Relaxed structures: Fd-3m LaPt2(100) on Fm-3m Cu(100)

2 cells of LaPt2(100) on 9 of Cu(100), with [010] along [011]; the film is strained by −2.9% and −2.9% in the plane and +3.9% along its normal. The learned potential PET-MAD placed the film on the substrate, for up to three pairs of terminations. DFT then relaxed up to 6 Å on each side of the interface, with the rest of the substrate held and the rest of the film rigid, and the same atoms of each slab alone.

The interface (63 Cu, 12 La and 24 Pt atoms), relaxed in r2SCAN+rVV10:
99
Lattice="7.5718 0 0 0 7.5718 0 0 0 38.4" pbc="T T F"
Cu 0 2.523 7.386
Cu 2.524 2.523 7.386
Cu 5.048 2.523 7.386
Cu 0 5.047 7.386
Cu 2.524 5.047 7.386
Cu 5.048 5.047 7.386
Cu 0 7.57 7.386
Cu 2.524 7.57 7.386
Cu 5.048 7.57 7.386
Cu 1.261 1.261 9.104
Cu 3.785 1.261 9.104
Cu 6.309 1.261 9.104
Cu 1.261 3.784 9.104
Cu 3.785 3.784 9.104
Cu 6.309 3.784 9.104
Cu 1.261 6.308 9.104
Cu 3.785 6.308 9.104
Cu 6.309 6.308 9.104
Cu 0.001 0.001 10.882
Cu 2.525 0.001 10.882
Cu 5.048 0.001 10.882
Cu 0.001 2.525 10.882
Cu 2.525 2.525 10.882
Cu 5.048 2.525 10.882
Cu 0.001 5.049 10.882
Cu 2.525 5.049 10.882
Cu 5.048 5.049 10.882
Cu 1.262 1.262 12.636
Cu 3.786 1.262 12.636
Cu 6.31 1.262 12.636
Cu 1.262 3.786 12.636
Cu 3.786 3.786 12.636
Cu 6.31 3.786 12.636
Cu 1.262 6.31 12.636
Cu 3.786 6.31 12.636
Cu 6.31 6.31 12.636
Cu 2.524 0.022 14.434
Cu 5.027 0.02 14.427
Cu 7.563 0.007 14.429
Cu 2.523 2.524 14.416
Cu 5.025 2.522 14.434
Cu 7.559 2.512 14.42
Cu 0.007 5.039 14.413
Cu 2.535 5.059 14.42
Cu 5.041 5.055 14.428
Cu 6.301 6.314 16.137
Cu 1.221 1.265 16.211
Cu 6.25 1.272 16.231
Cu 1.293 3.753 16.162
Cu 3.784 3.823 16.207
Cu 6.303 3.752 16.176
Cu 1.294 6.317 16.172
Cu 3.774 6.367 16.229
Cu 3.73 1.313 16.263
Cu 0.076 4.973 17.799
Cu 5.167 5.148 17.902
Cu 7.464 7.448 17.899
Cu 2.417 0.081 18.04
Cu 4.985 0.056 18.008
Cu 7.543 2.483 17.991
Cu 2.441 2.607 18.032
Cu 4.961 2.622 18.036
Cu 2.564 5.075 17.978
Pt 0.705 0.892 20.012
Pt 4.122 4.312 20.002
Pt 6.29 2.634 20.191
Pt 2.376 6.295 20.188
La 7.057 5.525 20.512
La 3.51 1.506 20.65
Pt 6.322 0.601 22.026
Pt 4.411 6.262 22.022
Pt 2.459 4.418 22.148
Pt 0.591 2.555 22.155
La 5.32 3.51 22.909
La 1.504 7.262 22.908
Pt 4.371 0.64 24.012
Pt 6.272 6.311 24.045
Pt 2.487 2.526 24.093
Pt 0.594 4.422 24.115
La 7.197 1.581 25
La 3.431 5.387 25.001
Pt 2.48 0.638 26.06
Pt 4.373 2.531 26.062
Pt 6.266 4.424 26.06
Pt 0.587 6.317 26.062
La 1.535 3.478 27.055
La 5.32 7.264 27.055
Pt 0.592 0.626 28.108
Pt 6.26 2.527 28.098
Pt 4.378 4.412 28.108
Pt 2.474 6.313 28.098
La 3.417 1.576 29.074
La 7.203 5.362 29.074
Pt 6.235 0.606 30.07
Pt 0.608 2.55 30.077
Pt 2.449 4.392 30.07
Pt 4.394 6.336 30.077
La 5.303 3.473 31.072
La 1.517 7.259 31.072

The strained slab of Fd-3m LaPt2(100) alone (12 La and 24 Pt atoms), relaxed in r2SCAN+rVV10:
36
Lattice="7.5718 0 0 0 7.5718 0 0 0 24" pbc="T T F"
Pt 0.544 0.693 6.555
Pt 6.21 2.603 6.571
Pt 4.319 4.467 6.555
Pt 2.408 6.372 6.571
La 3.389 1.618 6.807
La 7.123 5.456 6.792
Pt 6.213 0.679 8.471
Pt 0.546 2.582 8.485
Pt 2.428 4.463 8.485
Pt 4.329 6.369 8.471
La 5.273 3.527 9.276
La 1.483 7.309 9.277
Pt 6.216 6.364 10.445
Pt 4.333 0.676 10.452
Pt 2.431 2.577 10.451
Pt 0.548 4.462 10.459
La 7.167 1.629 11.408
La 3.381 5.414 11.408
Pt 2.432 0.683 12.439
Pt 4.325 2.576 12.441
Pt 6.218 4.469 12.439
Pt 0.539 6.362 12.441
La 1.487 3.523 13.434
La 5.272 7.309 13.434
Pt 0.544 0.671 14.486
Pt 6.212 2.572 14.476
Pt 4.33 4.457 14.486
Pt 2.426 6.358 14.476
La 3.369 1.621 15.452
La 7.155 5.407 15.452
Pt 6.187 0.651 16.448
Pt 2.401 4.437 16.448
Pt 0.56 2.595 16.455
Pt 4.346 6.381 16.455
La 5.255 3.518 17.451
La 1.469 7.304 17.451

The interface (63 Cu, 12 La and 24 Pt atoms), relaxed in r2SCAN+rVV10:
99
Lattice="7.5718 0 0 0 7.5718 0 0 0 38.4" pbc="T T F"
Cu 0 2.523 7.233
Cu 2.524 2.523 7.233
Cu 5.048 2.523 7.233
Cu 0 5.047 7.233
Cu 2.524 5.047 7.233
Cu 5.048 5.047 7.233
Cu 0 7.57 7.233
Cu 2.524 7.57 7.233
Cu 5.048 7.57 7.233
Cu 1.261 1.261 8.951
Cu 3.785 1.261 8.951
Cu 6.309 1.261 8.951
Cu 1.261 3.784 8.951
Cu 3.785 3.784 8.951
Cu 6.309 3.784 8.951
Cu 1.261 6.308 8.951
Cu 3.785 6.308 8.951
Cu 6.309 6.308 8.951
Cu 0.001 0.001 10.728
Cu 2.525 0.001 10.728
Cu 5.048 0.001 10.728
Cu 0.001 2.525 10.728
Cu 2.525 2.525 10.728
Cu 5.048 2.525 10.728
Cu 0.001 5.049 10.728
Cu 2.525 5.049 10.728
Cu 5.048 5.049 10.728
Cu 1.262 1.262 12.482
Cu 3.786 1.262 12.482
Cu 6.31 1.262 12.482
Cu 1.262 3.786 12.482
Cu 3.786 3.786 12.482
Cu 6.31 3.786 12.482
Cu 1.262 6.31 12.482
Cu 3.786 6.31 12.482
Cu 6.31 6.31 12.482
Cu 0.018 0 14.281
Cu 0.009 2.525 14.273
Cu 2.518 2.523 14.269
Cu 5.035 2.51 14.267
Cu 0.024 5.071 14.28
Cu 2.525 5.066 14.281
Cu 5.05 5.056 14.273
Cu 2.52 7.567 14.275
Cu 5.048 7.565 14.269
Cu 3.731 1.206 16.042
Cu 6.317 1.23 16.018
Cu 3.756 3.792 16.017
Cu 6.32 3.793 15.966
Cu 1.266 1.29 16.085
Cu 1.29 3.808 16.064
Cu 3.815 6.313 16.084
Cu 6.334 6.335 16.064
Cu 1.317 6.364 16.113
Cu 4.987 2.461 17.584
Cu 0.033 5.078 17.741
Cu 7.463 2.63 17.761
Cu 5.157 4.935 17.761
Cu 7.565 0.09 17.858
Cu 2.5 2.561 17.897
Cu 2.618 5.04 17.856
Cu 5.085 7.545 17.897
Cu 2.589 0.064 17.978
Pt 0.92 1.597 19.765
Pt 4.128 5.958 19.766
La 5.323 2.78 20.246
La 1.184 6.223 20.216
Pt 0.534 3.621 21.62
Pt 6.158 5.568 21.62
Pt 4.539 0.12 21.698
Pt 2.656 1.999 21.698
La 7.274 0.893 22.505
La 3.43 4.734 22.499
Pt 0.682 5.716 23.503
Pt 2.576 0.037 23.673
Pt 4.483 1.947 23.668
Pt 6.36 3.822 23.73
La 1.603 2.85 24.592
La 5.387 6.634 24.592
Pt 6.321 1.886 25.638
Pt 4.428 3.779 25.643
Pt 2.535 5.672 25.638
Pt 0.642 7.565 25.643
La 3.474 0.935 26.664
La 7.26 4.721 26.664
Pt 0.657 1.905 27.649
Pt 4.443 5.691 27.649
Pt 6.342 0.017 27.662
Pt 2.557 3.803 27.662
La 5.349 2.81 28.711
La 1.563 6.596 28.711
Pt 4.467 0.046 29.649
Pt 2.582 1.921 29.644
Pt 0.681 3.832 29.649
Pt 6.368 5.707 29.644
La 7.081 0.754 31.012
La 3.295 4.54 31.012
Pt 6.1 3.562 31.284
Pt 2.314 7.348 31.284

The strained slab of Fd-3m LaPt2(100) alone (12 La and 24 Pt atoms), relaxed in r2SCAN+rVV10:
36
Lattice="7.5718 0 0 0 7.5718 0 0 0 25.6" pbc="T T F"
Pt 0.457 1.691 7.188
Pt 4.242 5.479 7.188
La 5.2 2.653 7.433
La 1.414 6.436 7.432
Pt 4.535 0.076 8.791
Pt 2.624 1.983 8.791
Pt 0.749 3.861 8.79
Pt 6.409 5.768 8.791
La 7.276 0.94 9.757
La 3.49 4.727 9.757
Pt 6.331 3.78 10.739
Pt 2.545 7.567 10.739
Pt 4.439 1.89 10.821
Pt 0.653 5.676 10.82
La 1.62 2.856 11.803
La 5.406 6.642 11.803
Pt 0.677 0.017 12.798
Pt 6.356 1.909 12.793
Pt 4.463 3.802 12.798
Pt 2.57 5.695 12.793
La 3.509 0.959 13.818
La 7.295 4.744 13.818
Pt 6.378 0.041 14.817
Pt 0.692 1.929 14.803
Pt 2.592 3.827 14.817
Pt 4.478 5.715 14.803
La 5.384 2.834 15.866
La 1.598 6.619 15.866
Pt 4.502 0.07 16.804
Pt 2.617 1.945 16.799
Pt 0.716 3.856 16.804
Pt 6.403 5.731 16.799
La 7.116 0.777 18.166
La 3.33 4.563 18.166
Pt 6.135 3.586 18.438
Pt 2.349 7.372 18.438

The interface (63 Cu, 12 La and 24 Pt atoms), relaxed in r2SCAN+rVV10:
99
Lattice="7.5718 0 0 0 7.5718 0 0 0 38.4" pbc="T T F"
Cu 0 2.523 7.6
Cu 2.524 2.523 7.6
Cu 5.048 2.523 7.6
Cu 0 5.047 7.6
Cu 2.524 5.047 7.6
Cu 5.048 5.047 7.6
Cu 0 7.57 7.6
Cu 2.524 7.57 7.6
Cu 5.048 7.57 7.6
Cu 1.261 1.261 9.318
Cu 3.785 1.261 9.318
Cu 6.309 1.261 9.318
Cu 1.261 3.784 9.318
Cu 3.785 3.784 9.318
Cu 6.309 3.784 9.318
Cu 1.261 6.308 9.318
Cu 3.785 6.308 9.318
Cu 6.309 6.308 9.318
Cu 0.001 0.001 11.096
Cu 2.525 0.001 11.096
Cu 5.048 0.001 11.096
Cu 0.001 2.525 11.096
Cu 2.525 2.525 11.096
Cu 5.048 2.525 11.096
Cu 0.001 5.049 11.096
Cu 2.525 5.049 11.096
Cu 5.048 5.049 11.096
Cu 1.262 1.262 12.85
Cu 3.786 1.262 12.85
Cu 6.31 1.262 12.85
Cu 1.262 3.786 12.85
Cu 3.786 3.786 12.85
Cu 6.31 3.786 12.85
Cu 1.262 6.31 12.85
Cu 3.786 6.31 12.85
Cu 6.31 6.31 12.85
Cu 0.034 2.494 14.633
Cu 2.501 2.498 14.628
Cu 5.013 2.489 14.618
Cu 0.02 5.068 14.631
Cu 2.499 5.085 14.636
Cu 5.017 5.082 14.633
Cu 0.036 7.547 14.635
Cu 5.021 7.549 14.628
Cu 2.534 0.01 14.663
Cu 6.305 3.781 16.217
Cu 6.284 1.16 16.283
Cu 3.684 3.76 16.283
Cu 1.347 1.245 16.491
Cu 1.267 3.811 16.46
Cu 1.276 6.324 16.498
Cu 6.334 6.315 16.46
Cu 3.768 6.395 16.491
Cu 3.789 1.266 16.563
Cu 7.372 2.494 17.822
Cu 5.017 4.848 17.822
Cu 7.568 0.027 18.254
Cu 2.551 5.045 18.254
Cu 0.013 5.061 18.342
Cu 5.352 1.201 18.493
Cu 3.724 2.829 18.494
Cu 2.506 7.555 18.488
Cu 6.014 3.491 19.411
La 1.368 2.548 19.989
La 5.071 6.417 19.988
Pt 2.291 5.481 20.813
Pt 0.43 7.34 20.814
Pt 6.041 1.6 21.017
Pt 4.122 3.519 21.016
La 3.234 0.712 21.937
La 7.096 4.574 21.956
Pt 0.417 1.615 22.941
Pt 2.218 3.602 22.947
Pt 4.137 5.467 22.941
Pt 6.124 7.268 22.947
La 5.129 2.607 23.891
La 1.358 6.408 24.006
Pt 2.299 1.672 24.946
Pt 4.193 7.35 24.946
Pt 0.361 3.521 24.957
Pt 6.041 5.411 24.958
La 7.009 0.7 25.978
La 3.223 4.486 25.978
Pt 4.167 1.648 26.952
Pt 6.066 3.546 26.953
Pt 0.381 5.434 26.952
Pt 2.28 7.332 26.953
La 1.328 2.597 28.109
La 5.114 6.383 28.109
Pt 6.056 1.652 28.91
Pt 4.181 3.527 28.921
Pt 2.27 5.438 28.91
Pt 0.395 7.313 28.921
La 3.223 0.709 30.614
La 7.008 4.495 30.614
Pt 0.412 1.678 30.832
Pt 2.253 3.519 30.837
Pt 4.198 5.464 30.832
Pt 6.039 7.305 30.837

The strained slab of Fd-3m LaPt2(100) alone (12 La and 24 Pt atoms), relaxed in r2SCAN+rVV10:
36
Lattice="7.5718 0 0 0 7.5718 0 0 0 25.6" pbc="T T F"
La 2.355 4.578 6.681
La 5.12 6.67 8.057
Pt 4.176 3.761 8.662
La 2.336 1.424 8.785
Pt 2.39 5.776 9.021
Pt 0.131 7.115 9.027
Pt 5.69 1.604 9.068
La 7.123 4.228 9.718
Pt 0.354 1.655 10.935
Pt 2.251 3.592 10.903
Pt 4.325 5.348 10.928
Pt 6.05 7.316 11.127
La 4.876 2.416 11.769
La 1.441 6.506 11.78
Pt 0.348 3.533 12.941
Pt 2.24 1.623 12.968
Pt 6.056 5.365 12.989
Pt 4.116 7.214 13.028
La 6.976 0.668 13.983
La 3.19 4.454 13.983
Pt 4.134 1.616 14.956
Pt 6.034 3.514 14.958
Pt 0.348 5.402 14.956
Pt 2.248 7.3 14.958
La 1.296 2.565 16.114
La 5.082 6.351 16.114
Pt 6.023 1.62 16.915
Pt 4.148 3.495 16.925
Pt 2.237 5.406 16.915
Pt 0.362 7.281 16.925
La 3.19 0.677 18.619
La 6.976 4.463 18.619
Pt 0.38 1.646 18.837
Pt 2.22 3.487 18.842
Pt 4.166 5.432 18.837
Pt 6.006 7.273 18.842
